Relaxed point defects in Ti3Ga2N (P4132)

Each is one defect in a periodic cell, named by the atoms that it adds and removes. Nearby atoms may have rearranged, and its site needn't be the most stable one. Unless it was free, the lattice is the bulk crystal's, which may come from another functional.

One interstitial S atom (Ga32N16STi48), relaxed in r2SCAN with the lattice free:
97
Lattice="-6.8732 -6.8872 -6.8437 -6.8877 -6.8889 6.86 -6.8896 6.9053 -6.8455" pbc="T T T"
Ga -13.321 0.451 -13.186
Ga -12.543 -1.247 -11.462
S -11.201 2.536 -11.116
Ga -10.81 -0.5 -9.746
Ti -11.779 -3.181 -9.388
Ga -15.92 -2.218 -9.056
Ga -9.119 -2.23 -9.036
Ti -13.508 -0.865 -8.8
Ti -14.017 -4.318 -8.265
Ga -11.553 -5.669 -8.039
Ga -11.59 1.226 -8.045
N -12.898 -2.591 -7.679
Ti -8.899 0.265 -7.663
Ga -16.484 -4.249 -7.402
Ga -9.848 -3.942 -7.307
Ga -9.862 2.949 -7.313
Ti -11.192 -1.451 -7.096
Ti -14.573 -1.97 -6.553
Ti -7.774 4.882 -6.551
Ti -7.795 -1.986 -6.549
Ga -13.262 -6.442 -6.341
Ga -13.285 0.498 -6.309
Ga -6.45 0.53 -6.324
Ti -12.323 -3.726 -5.965
N -9.5 -0.861 -5.951
Ga -8.155 -4.702 -5.596
Ga -8.155 2.211 -5.602
Ga -14.937 -4.74 -5.55
Ti -17.472 -6.29 -5.408
Ti -10.619 -6.053 -5.375
Ti -10.62 0.857 -5.374
Ti -10.073 -2.595 -4.831
Ga -12.531 -8.146 -4.598
Ga -12.549 -1.243 -4.618
Ga -5.693 -1.213 -4.609
Ti -8.361 -7.207 -4.252
N -11.203 -4.317 -4.261
Ti -15.184 -7.223 -4.229
Ti -8.353 -0.283 -4.243
N -4.321 2.572 -4.248
Ga -7.391 -2.971 -3.875
Ga -14.282 -2.938 -3.889
Ga -7.364 3.916 -3.911
Ti -6.23 -5.528 -3.658
Ti -12.926 -5.439 -3.681
Ti -6.023 1.436 -3.662
Ti -16.173 -4.91 -3.075
Ti -9.492 -4.903 -3.123
Ti -9.471 1.987 -3.125
Ga -10.828 -7.4 -2.883
Ga -10.823 -0.517 -2.919
Ga -3.94 -0.5 -2.909
N -7.731 0.831 -2.562
N -14.603 -6.069 -2.509
N -7.802 -6.062 -2.498
Ti -11.788 -3.179 -2.542
Ti -11.735 -10.092 -2.372
Ti -4.916 -3.134 -2.39
Ga -9.113 -2.244 -2.176
Ga -2.214 -2.215 -2.176
Ti -13.517 -7.743 -1.971
Ti -13.515 -0.871 -1.952
Ti -6.611 -0.886 -1.955
Ti -14.083 -11.253 -1.412
Ti -14.054 -4.294 -1.39
Ti -7.192 -4.324 -1.382
Ga -11.584 -5.592 -1.21
Ga -11.599 1.137 -1.199
N -13.117 -9.42 -0.883
Ti -8.872 0.188 -0.856
Ti -8.909 -6.623 -0.838
N -12.935 -2.587 -0.823
N -6.065 -2.597 -0.785
Ti -2.019 0.252 -0.834
Ga -9.851 -3.946 -0.448
Ti -11.336 -8.123 -0.261
Ti -11.211 -1.504 -0.264
Ti -4.311 -1.455 -0.222
N -10.805 -9.87 0.027
Ti -7.746 -2.043 0.314
Ti -12.453 -10.63 0.713
N -9.437 -7.681 0.846
Ti -12.35 -3.73 0.893
Ti -5.443 -3.747 0.903
N -9.427 -0.949 0.866
N -2.601 -0.89 0.887
Ga -8.125 -4.689 1.269
Ti -10.611 -6.011 1.492
Ti -10.026 -9.316 1.878
Ti -10.073 -2.61 2.022
Ti -3.187 -2.604 2.049
Ti -8.323 -7.16 2.618
N -4.314 -4.304 2.639
Ga -7.373 -2.989 2.977
Ti -6.006 -5.455 3.193
Ti -9.477 -4.902 3.733
N -7.761 -6.05 4.303
